Relaxed structures: R-3m SrCN2(11-20) on Imma Zn2SnO4(100) [spinel (110)]

3 cells of SrCN2(11-20) on 2 of Zn2SnO4(100), with [4-40-1] along [011]; the film is strained by +4.4% and −0.1% in the plane and −4.0% along its normal. The learned potential PET-MAD placed the film on the substrate, for up to three pairs of terminations. DFT then relaxed up to 6 Å on each side of the interface, with the rest of the substrate held and the rest of the film rigid, and the same atoms of each slab alone.

The interface (30 C, 60 N, 128 O, 32 Sn, 30 Sr and 64 Zn atoms), relaxed in r2SCAN+rVV10:
344
Lattice="6.236 8.6596 0 -6.236 8.6596 0 0 0 56" pbc="T T F"
O -1.558 8.449 6.708
O 4.678 8.449 6.708
O -4.677 8.485 6.751
O 1.559 8.485 6.751
Zn -1.557 6.546 6.913
Zn 4.679 6.546 6.913
Sn 0.044 0.073 7.987
Sn -3.16 8.733 7.984
Sn 0.044 8.733 7.987
Sn 3.076 8.733 7.984
O -3.004 6.504 8.131
O -0.112 6.5 8.132
O 3.232 6.504 8.131
O -0.112 15.16 8.132
O 0.079 2.069 8.218
O -3.196 10.73 8.218
O 0.079 10.729 8.218
O 3.04 10.73 8.218
Zn 1.561 5.753 8.5
Zn 1.561 14.412 8.5
Zn -1.557 2.835 8.578
Zn -1.557 11.495 8.578
O -4.676 8.603 9.506
O -1.558 8.624 9.462
O 1.56 8.603 9.506
O 4.678 8.624 9.462
Zn -4.675 10.802 9.572
Zn 1.561 10.802 9.572
Zn -1.56 6.604 9.735
Zn 4.676 6.604 9.735
O 1.56 4.321 9.79
O -1.559 4.372 9.79
O -1.559 13.031 9.79
O 1.56 12.981 9.79
Zn -4.677 7.493 11.136
Zn 1.559 7.493 11.136
Zn -1.56 9.83 11.102
Zn 4.676 9.83 11.102
O 0.1 2.283 11.164
Sn -0.002 4.318 11.182
O -3.027 6.367 11.166
O -0.093 6.367 11.165
O 3.209 6.367 11.166
O -3.221 10.943 11.165
O 0.1 10.943 11.164
O 3.015 10.943 11.165
Sn -3.116 12.978 11.183
Sn -0.002 12.977 11.182
Sn 3.12 12.978 11.183
O -0.093 15.026 11.165
O -1.559 4.335 12.565
O 1.559 4.324 12.565
O -1.559 12.995 12.565
O 1.559 12.984 12.565
Zn 1.559 2.165 12.662
Zn -1.559 6.495 12.662
Zn 4.677 6.495 12.662
Zn 1.559 10.825 12.662
O -4.677 8.665 12.758
O -1.559 8.654 12.758
O 1.559 8.665 12.758
O 4.677 8.654 12.758
Sn 0 0 14.158
O 0.106 2.038 14.158
Zn -1.559 3.108 14.158
Zn 1.559 5.552 14.158
O -3.013 6.622 14.158
O -0.106 6.622 14.158
O 3.224 6.622 14.158
Sn -3.118 8.66 14.158
Sn 0 8.66 14.158
Sn 3.118 8.66 14.158
O -3.224 10.698 14.158
O 0.106 10.698 14.158
O 3.012 10.698 14.158
Zn -1.559 11.768 14.158
Zn 1.559 14.211 14.158
O -0.106 15.281 14.158
O -4.677 8.665 15.557
O -1.559 8.654 15.557
O 1.559 8.665 15.557
O 4.677 8.654 15.557
Zn 1.559 2.165 15.654
Zn -1.559 6.495 15.654
Zn 4.677 6.495 15.654
Zn 1.559 10.825 15.654
O -1.559 4.335 15.751
O 1.559 4.324 15.751
O -1.559 12.995 15.751
O 1.559 12.984 15.751
O 0.106 2.292 17.15
Sn -3.118 4.33 17.15
Sn 0 4.33 17.15
Sn 3.118 4.33 17.15
O -3.013 6.368 17.15
O -0.105 6.368 17.15
O 3.224 6.368 17.15
Zn -4.677 7.438 17.15
Zn 1.559 7.438 17.15
Zn -1.559 9.882 17.15
Zn 4.677 9.882 17.15
O -3.224 10.951 17.15
O 0.105 10.951 17.15
O 3.013 10.951 17.15
Sn 0 12.989 17.15
O -0.105 15.027 17.15
O -1.559 4.335 18.549
O 1.559 4.324 18.549
O -1.559 12.995 18.549
O 1.559 12.984 18.549
Zn 1.559 2.165 18.646
Zn -1.559 6.495 18.646
Zn 4.677 6.495 18.646
Zn 1.559 10.825 18.646
O -4.677 8.665 18.743
O -1.559 8.654 18.743
O 1.559 8.665 18.743
O 4.677 8.654 18.743
Sn 0 0 20.142
O 0.106 2.038 20.142
Zn -1.559 3.108 20.142
Zn 1.559 5.552 20.142
O -3.013 6.622 20.142
O -0.106 6.622 20.142
O 3.224 6.622 20.142
Sn -3.118 8.66 20.142
Sn 0 8.66 20.142
Sn 3.118 8.66 20.142
O -3.224 10.698 20.142
O 0.106 10.698 20.142
O 3.012 10.698 20.142
Zn -1.559 11.768 20.142
Zn 1.559 14.211 20.142
O -0.106 15.281 20.142
O -4.677 8.665 21.541
O -1.559 8.654 21.541
O 1.559 8.665 21.541
O 4.677 8.654 21.541
Zn 1.559 2.165 21.638
Zn -1.559 6.495 21.638
Zn 4.677 6.495 21.638
Zn 1.559 10.825 21.638
O -1.559 4.335 21.735
O 1.559 4.324 21.735
O -1.559 12.995 21.735
O 1.559 12.984 21.735
O 0.106 2.292 23.134
Sn -3.118 4.33 23.134
Sn 0 4.33 23.134
Sn 3.118 4.33 23.134
O -3.013 6.368 23.134
O -0.105 6.368 23.134
O 3.224 6.368 23.134
Zn -4.677 7.438 23.134
Zn 1.559 7.438 23.134
Zn -1.559 9.882 23.134
Zn 4.677 9.882 23.134
O -3.224 10.951 23.134
O 0.105 10.951 23.134
O 3.013 10.951 23.134
Sn 0 12.989 23.134
O -0.105 15.027 23.134
O -1.559 4.335 24.533
O 1.559 4.324 24.533
O -1.559 12.995 24.533
O 1.559 12.984 24.533
Zn 1.559 2.165 24.63
Zn -1.559 6.495 24.63
Zn 4.677 6.495 24.63
Zn 1.559 10.825 24.63
O -4.677 8.665 24.727
O -1.559 8.654 24.727
O 1.559 8.665 24.727
O 4.677 8.654 24.727
O 0.09 2.034 26.123
Zn -1.565 3.135 26.096
Zn 1.555 5.521 26.134
O -3.008 6.617 26.106
O -0.1 6.624 26.127
Sn -3.13 8.638 26.103
Sn 0.003 8.646 26.105
Sn 3.122 8.651 26.113
O -3.199 10.686 26.126
O 3.019 10.686 26.113
Zn -1.571 11.822 26.134
O -0.118 15.274 26.14
Sn 0.005 17.308 26.122
O 3.226 6.62 26.162
O 0.087 10.692 26.173
Zn 1.565 14.194 26.19
O -4.676 8.703 27.491
O -1.561 8.668 27.494
O 1.564 8.687 27.516
O 4.673 8.667 27.521
Zn 1.591 2.229 27.592
Zn 1.576 10.896 27.583
O -1.6 4.279 27.706
O 1.608 4.317 27.715
Zn -1.594 6.547 27.742
Zn -1.561 15.112 27.694
O -1.592 12.897 27.824
O 1.523 12.933 27.76
Zn 1.585 7.143 28.742
Zn -1.577 10.186 28.651
Zn 4.711 10.199 28.718
O -3.12 6.411 29.001
O 0.168 2.248 29.124
Sn -0.027 4.34 29.067
O -0.089 6.386 29.052
Zn -4.728 7.446 29.064
O 3.004 10.936 29.09
O -0.122 15.006 29.109
Sn -3.119 4.445 29.22
O 3.256 6.402 29.193
O -3.234 10.93 29.172
Sn -0.013 13.009 29.212
Sn 3.09 4.357 29.32
O 0.058 10.897 29.31
O -1.547 4.25 30.442
O 1.428 4.37 30.447
Zn 1.715 10.839 30.519
O 1.556 12.857 30.548
Zn -4.662 10.377 30.561
O -1.539 13.007 30.614
N -5.138 8.453 30.743
Sr 4.93 6.861 31.317
C -4.652 7.788 31.721
Sr -0.245 5.151 32.238
N 2.799 8.046 32.175
C 2.181 9.08 32.231
N -3.657 10.913 32.202
Sr -1.059 11.027 32.168
N 1.534 10.162 32.279
C 2.292 3.371 32.697
N -4.263 7.152 32.659
N 2.028 4.44 33.174
Sr 2.291 12.43 33.907
N -1.342 3.565 33.957
N -0.337 12.65 33.98
C -0.815 13.792 33.993
N -1.287 14.925 33.979
C -0.798 2.453 34.126
N -0.244 6.988 34.072
C -0.779 8.101 34.065
N -1.318 9.209 34.058
Sr -3.989 9.322 34.19
N -0.262 1.372 34.301
Sr 2.382 6.618 34.296
N -3.472 5.435 35.902
Sr 5.421 8.122 35.934
N 1.843 10.737 35.889
Sr -0.829 5.165 35.995
C -3.974 6.556 36.02
N 2.807 8.473 36.048
C 2.326 9.606 35.967
Sr -0.809 10.968 35.995
N -3.418 11.252 35.985
C 2.305 3.709 36.089
N -4.472 7.676 36.138
N 1.798 4.826 36.194
N -0.262 1.238 37.917
C -0.833 2.329 37.918
N -1.409 3.417 37.921
Sr 2.282 6.656 37.918
N -0.263 7.011 37.917
C -0.833 8.102 37.918
N -1.409 9.19 37.921
Sr -3.954 9.543 37.918
Sr 2.282 12.43 37.918
N -0.263 12.784 37.917
C -0.833 13.875 37.918
N -1.409 14.963 37.921
C 2.285 3.772 39.816
N 1.709 4.86 39.819
Sr -0.836 5.213 39.815
N -3.381 5.567 39.814
C -3.951 6.658 39.816
N -4.527 7.746 39.819
Sr 5.4 8.1 39.815
N 2.855 8.454 39.814
C 2.285 9.545 39.816
N 1.709 10.633 39.819
Sr -0.836 10.986 39.815
N -3.381 11.341 39.814
N -0.262 1.238 41.712
C -0.833 2.329 41.713
N -1.409 3.417 41.716
Sr 2.282 6.656 41.713
N -0.263 7.011 41.712
C -0.833 8.102 41.713
N -1.409 9.19 41.716
Sr -3.954 9.543 41.713
Sr 2.282 12.43 41.713
N -0.263 12.784 41.712
C -0.833 13.875 41.713
N -1.409 14.963 41.716
C 2.285 3.772 43.611
N 1.709 4.86 43.614
Sr -0.836 5.213 43.61
N -3.381 5.567 43.609
C -3.951 6.658 43.611
N -4.527 7.746 43.614
Sr 5.4 8.1 43.61
N 2.855 8.454 43.609
C 2.285 9.545 43.611
N 1.709 10.633 43.614
Sr -0.836 10.986 43.61
N -3.381 11.341 43.609
N -0.351 1.201 45.546
Sr 2.278 6.661 45.494
N -0.351 6.974 45.546
Sr -3.958 9.547 45.494
Sr 2.278 12.434 45.494
N -0.351 12.747 45.546
C -0.84 2.333 45.555
N -1.331 3.464 45.555
C -0.84 8.106 45.555
N -1.331 9.237 45.555
C -0.84 13.879 45.555
N -1.331 15.01 45.555
C 2.271 3.781 47.463
N 1.79 4.912 47.474
N -3.483 5.536 47.465
C -3.965 6.668 47.463
N -4.446 7.799 47.474
N 2.753 8.423 47.465
C 2.271 9.554 47.463
N 1.79 10.685 47.474
N -3.483 11.309 47.465
Sr -0.845 5.226 47.566
Sr 5.391 8.113 47.566
Sr -0.845 10.999 47.566
Sr 2.271 6.671 49.231
Sr -3.965 9.557 49.231
Sr 2.271 12.444 49.231
N -0.173 1.313 49.26
C -0.843 2.344 49.278
N -1.517 3.373 49.273
N -0.173 7.086 49.26
C -0.843 8.117 49.278
N -1.517 9.147 49.273
N -0.173 12.859 49.26
C -0.843 13.89 49.278
N -1.517 14.92 49.273

The strained slab of R-3m SrCN2(11-20) alone (30 C, 60 N and 30 Sr atoms), relaxed in r2SCAN+rVV10:
120
Lattice="6.236 8.6596 0 -6.236 8.6596 0 0 0 30.24" pbc="T T F"
C 2.28 3.777 6.661
N 1.603 4.805 6.659
Sr -0.838 5.217 6.663
N -3.277 5.635 6.667
C -3.955 6.663 6.661
N -4.632 7.691 6.66
Sr 5.399 8.103 6.664
N 2.96 8.523 6.667
C 2.28 9.55 6.661
N 1.601 10.577 6.659
Sr -0.839 10.99 6.664
N -3.278 11.409 6.667
N -0.358 1.193 8.429
C -0.836 2.328 8.43
N -1.315 3.462 8.423
Sr 2.282 6.66 8.351
N -0.358 6.967 8.428
C -0.837 8.101 8.43
N -1.315 9.236 8.424
Sr -3.954 9.546 8.351
Sr 2.282 12.432 8.351
N -0.358 12.74 8.428
C -0.836 13.874 8.43
N -1.315 15.009 8.424
C 2.286 3.768 10.355
N 1.793 4.9 10.354
Sr -0.832 5.211 10.391
N -3.458 5.523 10.359
C -3.95 6.654 10.355
N -4.443 7.786 10.355
Sr 5.404 8.097 10.391
N 2.779 8.409 10.36
C 2.286 9.541 10.356
N 1.793 10.673 10.355
Sr -0.832 10.984 10.391
N -3.457 11.296 10.36
N -0.256 1.233 12.273
C -0.827 2.324 12.274
N -1.403 3.412 12.277
Sr 2.288 6.652 12.273
N -0.256 7.006 12.273
C -0.827 8.097 12.274
N -1.403 9.185 12.277
Sr -3.948 9.538 12.273
Sr 2.289 12.425 12.273
N -0.256 12.779 12.273
C -0.827 13.87 12.274
N -1.403 14.958 12.277
C 2.291 3.767 14.171
N 1.715 4.855 14.174
Sr -0.829 5.208 14.171
N -3.374 5.563 14.17
C -3.945 6.654 14.171
N -4.521 7.742 14.174
Sr 5.407 8.095 14.171
N 2.862 8.449 14.17
C 2.291 9.54 14.171
N 1.715 10.628 14.174
Sr -0.829 10.981 14.171
N -3.374 11.336 14.17
N -0.256 1.233 16.067
C -0.827 2.324 16.069
N -1.403 3.412 16.072
Sr 2.288 6.652 16.068
N -0.256 7.006 16.067
C -0.827 8.097 16.069
N -1.403 9.185 16.072
Sr -3.948 9.538 16.068
Sr 2.289 12.425 16.068
N -0.256 12.779 16.067
C -0.827 13.87 16.069
N -1.403 14.958 16.072
C 2.291 3.767 17.966
N 1.715 4.855 17.969
Sr -0.829 5.208 17.966
N -3.374 5.563 17.965
C -3.945 6.654 17.966
N -4.521 7.742 17.969
Sr 5.407 8.095 17.966
N 2.862 8.449 17.965
C 2.291 9.54 17.966
N 1.715 10.628 17.969
Sr -0.829 10.981 17.966
N -3.374 11.336 17.965
Sr 2.284 6.656 19.849
Sr -3.952 9.542 19.849
Sr 2.284 12.429 19.849
N -0.344 1.196 19.901
C -0.834 2.328 19.91
N -1.324 3.459 19.91
N -0.344 6.969 19.901
C -0.833 8.101 19.91
N -1.324 9.232 19.91
N -0.344 12.742 19.901
C -0.833 13.874 19.91
N -1.324 15.005 19.91
C 2.277 3.776 21.818
N 1.796 4.907 21.83
N -3.477 5.531 21.82
C -3.959 6.663 21.818
N -4.44 7.794 21.83
N 2.76 8.418 21.82
C 2.277 9.549 21.818
N 1.796 10.681 21.83
N -3.476 11.304 21.82
Sr -0.839 5.221 21.922
Sr 5.397 8.108 21.922
Sr -0.839 10.995 21.922
N -0.167 1.308 23.615
C -0.837 2.34 23.633
N -1.51 3.369 23.629
Sr 2.277 6.666 23.587
N -0.167 7.081 23.615
C -0.837 8.113 23.633
N -1.51 9.142 23.629
Sr -3.959 9.552 23.587
Sr 2.277 12.439 23.587
N -0.167 12.854 23.615
C -0.837 13.886 23.633
N -1.51 14.915 23.629

The interface (30 C, 60 N, 128 O, 32 Sn, 30 Sr and 64 Zn atoms), relaxed in r2SCAN+rVV10:
344
Lattice="6.236 8.6596 0 -6.236 8.6596 0 0 0 56" pbc="T T F"
O -0.198 6.796 6.675
O -0.198 15.455 6.675
O 0.669 1.798 6.869
O 0.669 10.458 6.869
Sn -6.098 8.655 7.308
Sn 0.138 8.655 7.308
Zn 0.736 5.498 7.464
Zn 0.736 14.158 7.464
O -1.482 8.602 8.467
O 4.754 8.602 8.467
O 1.516 4.312 8.592
O -4.58 8.512 8.571
O 1.656 8.512 8.571
Zn -4.588 10.564 8.551
Zn 1.648 10.564 8.551
O 1.516 12.971 8.592
O -1.518 4.628 8.66
O -1.518 13.288 8.66
Zn -1.608 6.718 8.76
Zn 4.628 6.718 8.76
O -3.202 10.971 9.903
O 3.034 10.971 9.903
O 0.119 2.265 10.022
Sn -3.102 4.346 9.955
Zn -1.551 9.839 9.969
Zn 4.685 9.839 9.969
O 0.119 10.924 10.022
Sn -3.102 13.005 9.955
Sn -0.035 4.283 10.074
O -0.06 6.345 10.105
O -3.046 6.373 10.105
O 3.19 6.373 10.105
Zn -4.68 7.447 10.133
Zn 1.556 7.447 10.133
Sn -0.035 12.943 10.074
O -0.06 15.005 10.105
O -1.594 4.304 11.447
O 1.583 4.298 11.405
O -1.594 12.963 11.447
O 1.583 12.958 11.405
Zn 1.571 2.182 11.536
Zn 1.571 10.842 11.536
Zn -1.556 6.451 11.583
O -1.563 8.648 11.639
O 4.673 8.648 11.639
Zn -1.556 15.111 11.583
O -4.673 8.707 11.67
O 1.563 8.707 11.67
Sn 0 0 13.037
O 0.106 2.038 13.037
Zn -1.559 3.108 13.037
Zn 1.559 5.552 13.037
O -3.013 6.622 13.037
O -0.106 6.622 13.037
O 3.224 6.622 13.037
Sn -3.118 8.66 13.037
Sn 0 8.66 13.037
Sn 3.118 8.66 13.037
O -3.224 10.698 13.037
O 0.106 10.698 13.037
O 3.012 10.698 13.037
Zn -1.559 11.768 13.037
Zn 1.559 14.211 13.037
O -0.106 15.281 13.037
O -4.677 8.665 14.436
O -1.559 8.654 14.436
O 1.559 8.665 14.436
O 4.677 8.654 14.436
Zn 1.559 2.165 14.533
Zn -1.559 6.495 14.533
Zn 4.677 6.495 14.533
Zn 1.559 10.825 14.533
O -1.559 4.335 14.63
O 1.559 4.324 14.63
O -1.559 12.995 14.63
O 1.559 12.984 14.63
O 0.106 2.292 16.029
Sn -3.118 4.33 16.029
Sn 0 4.33 16.029
Sn 3.118 4.33 16.029
O -3.013 6.368 16.029
O -0.105 6.368 16.029
O 3.224 6.368 16.029
Zn -4.677 7.438 16.029
Zn 1.559 7.438 16.029
Zn -1.559 9.882 16.029
Zn 4.677 9.882 16.029
O -3.224 10.951 16.029
O 0.105 10.951 16.029
O 3.013 10.951 16.029
Sn 0 12.989 16.029
O -0.105 15.027 16.029
O -1.559 4.335 17.428
O 1.559 4.324 17.428
O -1.559 12.995 17.428
O 1.559 12.984 17.428
Zn 1.559 2.165 17.525
Zn -1.559 6.495 17.525
Zn 4.677 6.495 17.525
Zn 1.559 10.825 17.525
O -4.677 8.665 17.622
O -1.559 8.654 17.622
O 1.559 8.665 17.622
O 4.677 8.654 17.622
Sn 0 0 19.021
O 0.106 2.038 19.021
Zn -1.559 3.108 19.021
Zn 1.559 5.552 19.021
O -3.013 6.622 19.021
O -0.106 6.622 19.021
O 3.224 6.622 19.021
Sn -3.118 8.66 19.021
Sn 0 8.66 19.021
Sn 3.118 8.66 19.021
O -3.224 10.698 19.021
O 0.106 10.698 19.021
O 3.012 10.698 19.021
Zn -1.559 11.768 19.021
Zn 1.559 14.211 19.021
O -0.106 15.281 19.021
O -4.677 8.665 20.421
O -1.559 8.654 20.421
O 1.559 8.665 20.421
O 4.677 8.654 20.421
Zn 1.559 2.165 20.518
Zn -1.559 6.495 20.518
Zn 4.677 6.495 20.518
Zn 1.559 10.825 20.518
O -1.559 4.335 20.615
O 1.559 4.324 20.615
O -1.559 12.995 20.615
O 1.559 12.984 20.615
O 0.106 2.292 22.014
Sn -3.118 4.33 22.014
Sn 0 4.33 22.014
Sn 3.118 4.33 22.014
O -3.013 6.368 22.014
O -0.105 6.368 22.014
O 3.224 6.368 22.014
Zn -4.677 7.438 22.014
Zn 1.559 7.438 22.014
Zn -1.559 9.882 22.014
Zn 4.677 9.882 22.014
O -3.224 10.951 22.014
O 0.105 10.951 22.014
O 3.013 10.951 22.014
Sn 0 12.989 22.014
O -0.105 15.027 22.014
O -1.559 4.335 23.413
O 1.559 4.324 23.413
O -1.559 12.995 23.413
O 1.559 12.984 23.413
Zn 1.559 2.165 23.51
Zn -1.559 6.495 23.51
Zn 4.677 6.495 23.51
Zn 1.559 10.825 23.51
O -4.677 8.665 23.607
O -1.559 8.654 23.607
O 1.559 8.665 23.607
O 4.677 8.654 23.607
Sn 0 0 25.006
O 0.106 2.038 25.006
Zn -1.559 3.108 25.006
Zn 1.559 5.552 25.006
O -3.013 6.622 25.006
O -0.106 6.622 25.006
O 3.224 6.622 25.006
Sn -3.118 8.66 25.006
Sn 0 8.66 25.006
Sn 3.118 8.66 25.006
O -3.224 10.698 25.006
O 0.106 10.698 25.006
O 3.012 10.698 25.006
Zn -1.559 11.768 25.006
Zn 1.559 14.211 25.006
O -0.106 15.281 25.006
Zn -1.544 6.279 26.341
Zn 1.519 2.281 26.413
O -4.677 8.657 26.415
O -1.557 8.652 26.382
O 1.546 8.67 26.392
O 4.683 8.655 26.394
Zn 1.535 10.872 26.52
Zn -1.509 15.161 26.527
O -1.483 4.275 26.624
O 1.539 4.374 26.646
O -1.525 13.022 26.655
O 1.482 13.072 26.661
Zn -1.667 10.107 27.682
O -2.971 6.365 27.842
O -0.02 6.331 27.928
Zn 1.628 7.436 27.946
O -3.311 11.022 27.916
O 2.978 10.967 27.858
O 0.13 2.263 28.048
Sn 3.125 4.42 27.997
O 3.29 6.44 28.021
Zn -4.692 7.32 28.027
Zn 4.597 9.945 27.995
O 0.034 11.024 27.963
Sn 3.109 12.94 27.981
Sn 0.028 4.303 28.16
Sn 0.021 13.073 28.188
O -0.223 15.114 28.211
Zn -1.445 7.151 28.867
Zn -4.682 10.266 29.159
O -1.59 4.264 29.373
O -1.459 9.092 29.412
O 1.666 4.403 29.505
Zn 0.442 9.882 29.49
O -1.622 12.913 29.47
O 1.664 13.278 29.474
Zn 4.476 7.065 29.559
O 1.399 8.179 29.708
O -4.567 8.342 29.723
O 4.524 9.062 29.691
Zn -2.811 5.048 30.712
O -2.033 6.776 30.679
Sn -2.869 8.646 30.79
O 1.561 10.661 30.777
Zn -2.995 12.224 30.768
Sn 2.838 9.116 30.936
O -3.803 10.485 30.941
O 3.589 7.263 31.35
Sr 0.812 6.51 31.524
Sr 0.183 0.665 31.916
Sr 0.483 12.442 31.915
N 3.219 12.563 32.228
N 4.112 10.286 32.325
C 3.694 11.432 32.266
N -2.246 12.79 32.477
N -2.612 8.56 32.813
N 1.543 8.677 32.842
C 3.056 4.828 32.951
C -1.729 7.731 33.177
C 0.839 9.604 33.281
N 2.158 5.49 33.415
N -0.913 6.939 33.545
N 0.143 10.517 33.704
N 0.017 16.213 33.79
N 0.955 2.079 33.899
C 0.489 15.079 33.918
Sr 3.655 7.618 33.95
N 0.962 13.948 34.038
Sr -2.709 10.739 34.099
C 0.281 3.071 34.241
Sr -2.651 5.059 34.407
N -0.378 4.026 34.593
Sr 0.552 6.086 35.789
N 4.054 9.468 35.869
C 3.546 10.591 35.922
N -3.119 8.956 36.001
Sr -5.766 9.191 35.95
N 3.031 11.711 35.98
Sr 0.482 12.054 35.95
N -2.115 12.398 36.004
C -2.553 13.552 36.044
N 3.24 6.037 36.068
C -2.61 7.842 36.149
N -2.106 6.729 36.278
N 1.087 2.32 37.896
C 0.516 3.411 37.897
N -0.06 4.499 37.9
Sr -2.604 4.852 37.897
Sr 3.631 7.739 37.897
N 1.087 8.093 37.896
C 0.516 9.184 37.897
N -0.06 10.272 37.9
Sr -2.604 10.625 37.897
N 1.087 13.866 37.896
C 0.516 14.957 37.897
N -0.06 16.045 37.9
N 3.058 5.942 39.798
Sr 0.514 6.295 39.794
N -2.031 6.65 39.793
C -2.602 7.74 39.794
N -3.178 8.829 39.798
Sr -5.723 9.182 39.794
N 4.205 9.536 39.793
C 3.634 10.627 39.794
N 3.058 11.715 39.798
Sr 0.514 12.068 39.794
N -2.031 12.423 39.793
C -2.602 13.514 39.794
N 1.087 2.32 41.691
C 0.516 3.411 41.692
N -0.06 4.499 41.695
Sr -2.604 4.852 41.692
Sr 3.631 7.739 41.692
N 1.087 8.093 41.691
C 0.516 9.184 41.692
N -0.06 10.272 41.695
Sr -2.604 10.625 41.692
N 1.087 13.866 41.691
C 0.516 14.957 41.692
N -0.06 16.045 41.695
N 3.058 5.942 43.593
Sr 0.514 6.295 43.589
N -2.031 6.65 43.588
C -2.602 7.74 43.589
N -3.178 8.829 43.593
Sr -5.723 9.182 43.589
N 4.205 9.536 43.588
C 3.634 10.627 43.589
N 3.058 11.715 43.593
Sr 0.514 12.068 43.589
N -2.031 12.423 43.588
C -2.602 13.514 43.589
N 0.999 2.283 45.525
C 0.509 3.415 45.534
N 0.019 4.546 45.534
Sr -2.609 4.856 45.473
Sr 3.627 7.743 45.473
N 0.999 8.056 45.525
C 0.509 9.188 45.534
N 0.018 10.319 45.534
Sr -2.609 10.629 45.473
N 0.999 13.829 45.525
C 0.509 14.961 45.534
N 0.018 16.092 45.534
N -2.134 6.618 47.444
C -2.616 7.75 47.442
N 4.103 9.505 47.444
C 3.62 10.636 47.442
N -2.134 12.391 47.444
C -2.616 13.523 47.442
N 3.139 5.995 47.453
Sr 0.504 6.309 47.545
N -3.097 8.881 47.453
Sr -5.731 9.195 47.545
N 3.139 11.768 47.453
Sr 0.504 12.082 47.545
N 1.176 2.395 49.239
Sr -2.616 4.866 49.21
Sr 3.62 7.753 49.21
N 1.176 8.168 49.239
Sr -2.616 10.639 49.21
N 1.176 13.941 49.239
C 0.506 3.426 49.257
N -0.167 4.456 49.252
C 0.506 9.2 49.257
N -0.167 10.229 49.252
C 0.506 14.973 49.257
N -0.167 16.002 49.252
